Relaxed structures from a DFT study of interstitial Cu at the single Shockley stacking fault (3,1) on (0001) in SiC (P63mc); 4H polytype

They can include metastable forms, forms that only their symmetry keeps from distorting, and reference structures, such as a clean host or a free molecule. Many lattices were held, and may come from another functional. Learned potentials proposed many of the starting structures, and made any amorphous part.

A periodic cell with the fault and a point defect at one site (144 C, 1 Cu and 144 Si atoms, charge +1), relaxed in r2SCAN:
289
Lattice="9.2277 -5.3276 0 0 10.6552 0 -1.538 -0.8879 30.2142" pbc="T T T"
Si 4.614 -2.664 0
Si 7.69 -2.664 0.001
Si 0.001 0 0.001
Si 3.076 0 0.001
Si 6.152 0 0
Si 1.539 2.664 0.001
Si 4.614 2.664 0.001
Si 7.69 2.664 0.001
Si 0.001 5.328 0
Si 3.077 5.328 0
Si 6.153 5.328 0.001
Si 1.539 7.991 0.001
C 4.614 -2.664 1.894
C 7.69 -2.664 1.894
C 0 0 1.894
C 3.076 0 1.894
C 6.152 0 1.893
C 1.538 2.663 1.894
C 4.614 2.664 1.894
C 7.69 2.664 1.894
C 0 5.327 1.894
C 3.076 5.327 1.893
C 6.152 5.327 1.894
C 1.538 7.991 1.894
Si 7.69 -4.44 2.512
Si 3.076 -1.776 2.511
Si 6.151 -1.776 2.511
Si 1.538 0.888 2.512
Si 4.614 0.887 2.511
Si 7.69 0.887 2.511
Si 0 3.551 2.512
Si 3.076 3.552 2.511
Si 6.152 3.551 2.512
Si 1.538 6.215 2.511
Si 4.614 6.215 2.511
Si 0 8.879 2.512
C 7.688 -4.441 4.401
C 3.074 -1.777 4.401
C 6.15 -1.777 4.4
C 1.536 0.887 4.402
C 4.613 0.887 4.4
C 7.688 0.886 4.4
C -0.002 3.551 4.401
C 3.074 3.551 4.4
C 6.15 3.551 4.401
C 1.536 6.214 4.4
C 4.612 6.215 4.4
C -0.002 8.878 4.402
Si 6.149 -3.552 5.024
Si 1.536 -0.89 5.024
Si 4.612 -0.889 5.024
Si 7.688 -0.89 5.024
Si -0.002 1.775 5.024
Si 3.075 1.775 5.024
Si 6.15 1.774 5.024
Si 1.536 4.438 5.024
Si 4.612 4.439 5.024
Si 7.688 4.438 5.024
Si -0.002 7.101 5.024
Si 3.074 7.102 5.024
C 6.147 -3.552 6.921
C 1.536 -0.89 6.922
C 4.611 -0.889 6.921
C 7.686 -0.891 6.921
C -0.002 1.775 6.922
C 3.076 1.776 6.921
C 6.151 1.774 6.921
C 1.536 4.437 6.921
C 4.612 4.439 6.921
C 7.687 4.438 6.922
C -0.002 7.099 6.921
C 3.072 7.101 6.921
Si 7.684 -4.44 7.532
Si 3.075 -1.778 7.535
Si 6.148 -1.777 7.537
Si 1.539 0.888 7.533
Si 4.614 0.887 7.537
Si 7.688 0.884 7.537
Si 6.148 3.549 7.535
Si -0.002 3.552 7.535
Si 3.076 3.551 7.537
Si 1.536 6.212 7.537
Si 4.61 6.215 7.537
Si -0.002 8.874 7.532
C 7.683 -4.439 9.427
C 3.077 -1.779 9.429
C 6.148 -1.776 9.431
C 1.542 0.889 9.427
C 4.615 0.887 9.431
C 7.688 0.883 9.431
C 6.147 3.548 9.429
C -0.001 3.553 9.429
C 3.077 3.552 9.431
C 1.537 6.211 9.431
C 4.609 6.215 9.431
C -0.002 8.872 9.427
Si 7.687 -2.657 10.044
Si -0.001 -0.002 10.019
Si 3.083 -0.005 10.045
Si 1.538 2.671 10.045
Si 7.682 2.657 10.045
Si 6.142 5.323 10.045
Si 1.544 7.984 10.045
Si 4.614 -2.666 10.059
Si 6.151 -0.002 10.059
Si 4.611 2.661 10.059
Si -0.001 5.328 10.058
Si 3.075 5.326 10.059
C 7.683 -2.639 11.947
C 0 -0.001 11.885
C 3.102 -0.008 11.947
C 7.67 2.644 11.948
C 1.544 2.689 11.947
C 6.126 5.319 11.948
C 1.557 7.971 11.948
C 4.614 -2.665 11.962
C 6.152 -0.001 11.961
C 4.613 2.662 11.962
C 0 5.327 11.962
C 3.076 5.326 11.961
Si 7.608 -4.393 12.514
Si 1.62 0.934 12.514
Si 0 8.784 12.514
Si 3.081 -1.78 12.584
Si 6.142 -1.767 12.589
Si 4.628 0.89 12.589
Si 7.686 0.873 12.589
Si 6.147 3.548 12.584
Si 0 3.556 12.584
Si 3.086 3.561 12.589
Si 1.542 6.2 12.589
Si 4.599 6.218 12.589
Cu 0.001 -0.002 13.86
C 7.625 -4.402 14.508
C 3.102 -1.791 14.477
C 6.151 -1.772 14.481
C 1.605 0.926 14.507
C 4.621 0.886 14.48
C 7.687 0.883 14.481
C 6.128 3.537 14.477
C 0.001 3.581 14.477
C 3.079 3.556 14.481
C 1.543 6.211 14.481
C 4.609 6.214 14.481
C 0.001 8.802 14.508
Si 6.121 -3.534 15.126
Si 4.626 -0.883 15.115
Si 7.681 -0.882 15.115
Si 3.109 1.793 15.126
Si 6.152 1.763 15.115
Si 1.549 4.446 15.115
Si 4.604 4.444 15.116
Si 0.001 7.066 15.126
Si 3.078 7.091 15.116
Si 1.624 -0.938 15.183
Si 0.001 1.874 15.182
Si 7.606 4.39 15.183
C 6.147 -3.548 17.007
C 1.547 -0.892 17.03
C 4.616 -0.886 17.001
C 7.691 -0.889 17.001
C 0.003 1.784 17.03
C 3.086 1.78 17.007
C 6.156 1.775 17.001
C 1.542 4.438 17.001
C 4.617 4.441 17.001
C 7.685 4.436 17.03
C 0.002 7.095 17.007
C 3.077 7.103 17.001
Si 4.611 -2.661 17.644
Si 0.003 0 17.646
Si 6.154 0 17.64
Si 4.622 2.667 17.644
Si 0.002 5.321 17.644
Si 3.078 5.327 17.64
Si 7.681 -2.658 17.651
Si 3.09 0.007 17.651
Si 1.552 2.67 17.651
Si 7.692 2.651 17.651
Si 6.143 5.334 17.651
Si 1.54 7.978 17.652
C 4.614 -2.662 19.529
C 7.69 -2.663 19.532
C 0.003 0 19.528
C 3.081 0.002 19.532
C 6.155 0 19.527
C 1.544 2.665 19.532
C 4.619 2.665 19.529
C 7.693 2.661 19.532
C 0.003 5.324 19.529
C 3.079 5.328 19.527
C 6.153 5.33 19.532
C 1.54 7.988 19.532
Si 6.152 -3.55 20.166
Si 1.542 -0.889 20.164
Si 4.618 -0.888 20.165
Si 7.692 -0.887 20.165
Si 0.003 1.777 20.164
Si 3.082 1.777 20.166
Si 6.154 1.775 20.165
Si 1.542 4.44 20.165
Si 4.616 4.44 20.165
Si 7.692 4.439 20.164
Si 0.003 7.1 20.166
Si 3.079 7.102 20.165
C 1.54 -0.888 22.049
C 0.002 1.776 22.049
C 7.692 4.439 22.049
C 6.153 -3.552 22.051
C 4.617 -0.888 22.05
C 7.692 -0.888 22.05
C 3.079 1.776 22.051
C 6.154 1.775 22.05
C 1.541 4.44 22.05
C 4.616 4.439 22.05
C 0.002 7.102 22.051
C 3.078 7.103 22.05
Si 4.616 -2.664 22.678
Si 7.692 -2.664 22.677
Si 0.002 0 22.677
Si 3.078 0 22.677
Si 6.154 0 22.678
Si 1.54 2.664 22.677
Si 4.616 2.664 22.678
Si 7.692 2.663 22.677
Si 0.002 5.327 22.678
Si 3.078 5.327 22.678
Si 6.154 5.327 22.677
Si 1.54 7.991 22.677
C 4.615 -2.664 24.559
C 7.692 -2.664 24.558
C 0.002 0 24.558
C 3.078 -0.001 24.558
C 6.153 0 24.559
C 1.54 2.664 24.558
C 4.616 2.663 24.559
C 7.692 2.663 24.558
C 0.002 5.327 24.559
C 3.078 5.327 24.559
C 6.154 5.327 24.558
C 1.54 7.991 24.558
Si 7.692 -4.44 25.19
Si 3.078 -1.776 25.19
Si 6.154 -1.776 25.19
Si 1.54 0.888 25.19
Si 4.616 0.888 25.19
Si 7.692 0.888 25.19
Si 0.002 3.551 25.19
Si 3.078 3.551 25.19
Si 6.154 3.551 25.19
Si 1.54 6.215 25.19
Si 4.616 6.215 25.19
Si 0.002 8.879 25.19
C 7.691 -4.44 27.079
C 3.077 -1.776 27.08
C 6.153 -1.776 27.08
C 1.539 0.888 27.079
C 4.615 0.888 27.08
C 7.691 0.888 27.08
C 0.001 3.551 27.08
C 3.077 3.551 27.08
C 6.153 3.551 27.08
C 1.539 6.215 27.08
C 4.615 6.215 27.08
C 0.001 8.879 27.079
Si 4.615 -2.664 27.702
Si 7.691 -2.664 27.702
Si 0.001 0 27.702
Si 3.077 0 27.702
Si 6.153 0 27.702
Si 1.539 2.663 27.702
Si 4.615 2.663 27.702
Si 7.691 2.664 27.702
Si 0.001 5.327 27.702
Si 3.077 5.327 27.702
Si 6.153 5.327 27.702
Si 1.539 7.991 27.702
C 4.615 -2.664 29.587
C 7.691 -2.664 29.588
C 0.001 0 29.587
C 3.076 0 29.587
C 6.153 0 29.587
C 1.539 2.664 29.587
C 4.615 2.664 29.588
C 7.691 2.664 29.588
C 0.001 5.328 29.587
C 3.077 5.328 29.587
C 6.153 5.328 29.588
C 1.539 7.992 29.587

A periodic cell with the fault and a point defect at one site (144 C, 1 Cu and 144 Si atoms, charge +1), relaxed in r2SCAN:
289
Lattice="9.2277 -5.3276 0 0 10.6552 0 -1.538 -0.8879 30.2142" pbc="T T T"
Si 7.677 -2.662 -0.002
Si 9.221 0.012 -0.002
Si 7.705 2.665 -0.003
Si 6.161 5.339 -0.003
Si 1.533 7.979 -0.002
Si 4.621 7.979 -0.002
Cu 3.077 1.775 1.283
C 4.618 -2.668 1.895
C 7.685 -2.664 1.895
C 3.077 -0.074 1.92
C -0.025 -0.015 1.894
C 6.18 -0.015 1.894
C 1.475 2.701 1.92
C 4.679 2.701 1.92
C 7.696 2.664 1.895
C -0.001 5.333 1.895
C 6.155 5.333 1.895
C 3.077 5.359 1.894
C 1.536 7.987 1.895
Si 7.68 -4.434 2.529
Si 3.077 -1.814 2.539
Si 6.154 -1.788 2.528
Si 7.702 0.894 2.529
Si -0.032 3.571 2.539
Si 6.186 3.571 2.539
Si 1.529 6.222 2.528
Si 4.625 6.222 2.529
Si 0 8.867 2.529
Si 1.451 0.838 2.595
Si 4.702 0.838 2.595
Si 3.077 3.653 2.595
C 7.69 -4.438 4.413
C 3.077 -1.783 4.419
C 6.151 -1.777 4.413
C 1.531 0.884 4.442
C 4.622 0.884 4.441
C 7.691 0.89 4.413
C -0.006 3.556 4.419
C 3.077 3.56 4.441
C 6.159 3.555 4.419
C 1.537 6.215 4.413
C 4.616 6.215 4.413
C 0.002 8.878 4.413
Si 6.152 -3.552 5.054
Si 1.539 -0.901 5.064
Si 4.615 -0.901 5.064
Si 7.685 -0.885 5.056
Si -0.011 1.783 5.064
Si 3.077 1.776 5.059
Si 6.164 1.782 5.064
Si 1.527 4.447 5.064
Si 4.626 4.446 5.064
Si 7.696 4.443 5.056
Si 0.001 7.104 5.054
Si 3.077 7.097 5.056
C 6.152 -3.552 6.941
C 1.539 -0.891 6.946
C 4.613 -0.891 6.946
C 7.687 -0.887 6.942
C -0.002 1.778 6.946
C 3.076 1.776 6.941
C 6.154 1.778 6.946
C 1.535 4.44 6.946
C 4.617 4.44 6.946
C 7.692 4.441 6.942
C 0 7.103 6.941
C 3.076 7.1 6.942
Si 7.689 -4.439 7.573
Si 3.076 -1.78 7.574
Si 6.152 -1.777 7.573
Si 1.537 0.887 7.572
Si 4.615 0.887 7.572
Si 7.691 0.888 7.573
Si -0.003 3.553 7.575
Si 3.076 3.553 7.572
Si 6.155 3.553 7.575
Si 1.537 6.216 7.573
Si 4.615 6.216 7.573
Si 0 8.878 7.573
C 7.689 -4.44 9.452
C 3.076 -1.777 9.453
C 6.152 -1.776 9.452
C 1.538 0.888 9.451
C 4.614 0.888 9.451
C 7.69 0.888 9.452
C -0.001 3.552 9.453
C 3.076 3.552 9.451
C 6.152 3.552 9.453
C 1.538 6.216 9.452
C 4.614 6.216 9.452
C 0 8.879 9.452
Si 4.614 -2.664 10.087
Si 7.689 -2.664 10.087
Si 0 0 10.086
Si 3.076 0 10.086
Si 6.152 0 10.086
Si 1.538 2.664 10.086
Si 4.614 2.664 10.086
Si 7.69 2.664 10.087
Si 0 5.328 10.087
Si 3.076 5.328 10.086
Si 6.152 5.328 10.087
Si 1.538 7.991 10.087
C 4.614 -2.664 11.974
C 7.69 -2.664 11.974
C 0 0 11.974
C 3.076 0 11.973
C 6.152 0 11.974
C 1.538 2.664 11.973
C 4.614 2.664 11.973
C 7.69 2.664 11.974
C 0 5.328 11.974
C 3.076 5.328 11.974
C 6.152 5.328 11.974
C 1.538 7.991 11.974
Si 7.69 -4.44 12.6
Si 3.076 -1.776 12.599
Si 6.152 -1.776 12.6
Si 1.538 0.888 12.599
Si 4.614 0.888 12.599
Si 7.69 0.888 12.6
Si 0 3.552 12.599
Si 3.076 3.552 12.599
Si 6.152 3.552 12.599
Si 1.538 6.215 12.6
Si 4.614 6.215 12.6
Si 0 8.879 12.6
C 7.69 -4.44 14.483
C 3.076 -1.776 14.483
C 6.152 -1.776 14.484
C 1.538 0.888 14.483
C 4.614 0.888 14.483
C 7.69 0.888 14.484
C 0 3.552 14.483
C 3.076 3.552 14.483
C 6.152 3.552 14.483
C 1.538 6.215 14.483
C 4.614 6.216 14.484
C 0 8.879 14.483
Si 6.152 -3.552 15.108
Si 1.538 -0.888 15.108
Si 4.614 -0.888 15.108
Si 7.69 -0.888 15.108
Si 0 1.776 15.108
Si 3.076 1.776 15.108
Si 6.152 1.776 15.108
Si 1.538 4.439 15.108
Si 4.614 4.44 15.108
Si 7.69 4.44 15.108
Si 0 7.103 15.108
Si 3.076 7.104 15.108
C 6.152 -3.552 16.994
C 1.538 -0.888 16.994
C 4.614 -0.888 16.994
C 7.69 -0.888 16.994
C 0 1.776 16.994
C 3.076 1.776 16.994
C 6.152 1.776 16.994
C 1.538 4.44 16.994
C 4.614 4.44 16.994
C 7.69 4.44 16.994
C 0 7.104 16.994
C 3.076 7.104 16.994
Si 4.614 -2.664 17.621
Si 7.69 -2.664 17.621
Si 0 0 17.622
Si 3.076 0 17.622
Si 6.152 0 17.621
Si 1.538 2.664 17.622
Si 4.614 2.664 17.621
Si 7.69 2.664 17.621
Si 0 5.328 17.621
Si 3.076 5.328 17.621
Si 6.152 5.328 17.621
Si 1.538 7.992 17.621
C 4.613 -2.664 19.514
C 7.689 -2.664 19.514
C 0 0 19.514
C 3.076 0 19.514
C 6.151 0 19.514
C 1.538 2.663 19.514
C 4.614 2.664 19.514
C 7.69 2.664 19.514
C 0 5.327 19.514
C 3.076 5.327 19.514
C 6.152 5.327 19.514
C 1.538 7.991 19.514
Si 6.151 -3.552 20.138
Si 1.538 -0.888 20.138
Si 4.613 -0.888 20.138
Si 7.689 -0.888 20.138
Si 0 1.776 20.138
Si 3.076 1.776 20.138
Si 6.152 1.776 20.138
Si 1.538 4.439 20.138
Si 4.614 4.439 20.138
Si 7.689 4.439 20.138
Si 0 7.103 20.138
Si 3.075 7.103 20.138
C 6.151 -3.552 22.032
C 1.537 -0.889 22.034
C 4.613 -0.889 22.033
C 7.689 -0.889 22.032
C -0.001 1.775 22.034
C 3.076 1.775 22.034
C 6.151 1.775 22.032
C 1.537 4.439 22.033
C 4.614 4.439 22.032
C 7.689 4.439 22.033
C 0 7.103 22.032
C 3.075 7.103 22.032
Si 4.613 -2.665 22.649
Si 7.689 -2.664 22.65
Si 6.152 0 22.649
Si 4.614 2.664 22.65
Si 7.69 2.663 22.649
Si -0.001 5.327 22.649
Si 3.076 5.327 22.649
Si 6.151 5.327 22.649
Si 1.538 7.99 22.65
Si -0.001 -0.001 22.65
Si 3.076 -0.001 22.65
Si 1.537 2.663 22.65
C 4.613 -2.665 24.541
C 7.687 -2.663 24.542
C -0.001 -0.001 24.543
C 3.076 -0.001 24.543
C 6.152 0 24.541
C 1.538 2.664 24.543
C 4.615 2.664 24.542
C 7.69 2.662 24.541
C -0.002 5.327 24.541
C 3.077 5.327 24.541
C 6.151 5.328 24.541
C 1.538 7.989 24.542
Si 7.688 -4.439 25.162
Si 3.076 -1.778 25.162
Si 6.148 -1.774 25.162
Si 1.538 0.887 25.163
Si 4.615 0.888 25.162
Si 7.69 0.887 25.166
Si -0.002 3.552 25.163
Si 3.077 3.552 25.162
Si 6.155 3.553 25.162
Si 1.538 6.211 25.162
Si 4.614 6.215 25.166
Si 0 8.877 25.162
C 7.688 -4.436 27.062
C 3.075 -1.78 27.062
C 6.143 -1.771 27.06
C 1.538 0.888 27.064
C 4.617 0.891 27.062
C 7.69 0.888 27.068
C -0.004 3.552 27.062
C 3.081 3.552 27.062
C 6.161 3.557 27.06
C 1.538 6.205 27.06
C 4.614 6.215 27.068
C 0.002 8.875 27.062
Si 4.612 -2.665 27.683
Si 7.678 -2.657 27.663
Si -0.003 -0.002 27.667
Si 3.08 -0.002 27.667
Si 6.152 0.003 27.683
Si 1.539 2.668 27.667
Si 4.627 2.671 27.663
Si 7.693 2.663 27.683
Si -0.002 5.325 27.683
Si 3.078 5.325 27.683
Si 6.153 5.33 27.683
Si 1.538 7.977 27.663
C 4.608 -2.664 29.58
C 7.651 -2.641 29.556
C -0.01 -0.006 29.564
C 3.088 -0.006 29.564
C 6.15 0.006 29.58
C 1.539 2.677 29.564
C 4.655 2.687 29.556
C 7.698 2.663 29.58
C -0.003 5.322 29.58
C 3.081 5.322 29.58
C 6.156 5.334 29.58
C 1.539 7.946 29.556
Si 1.539 -0.969 30.144
Si -0.069 1.817 30.144
Si 3.147 1.817 30.145
Si 4.621 -0.891 30.207
Si 1.539 4.447 30.207
Si 7.685 4.436 30.207
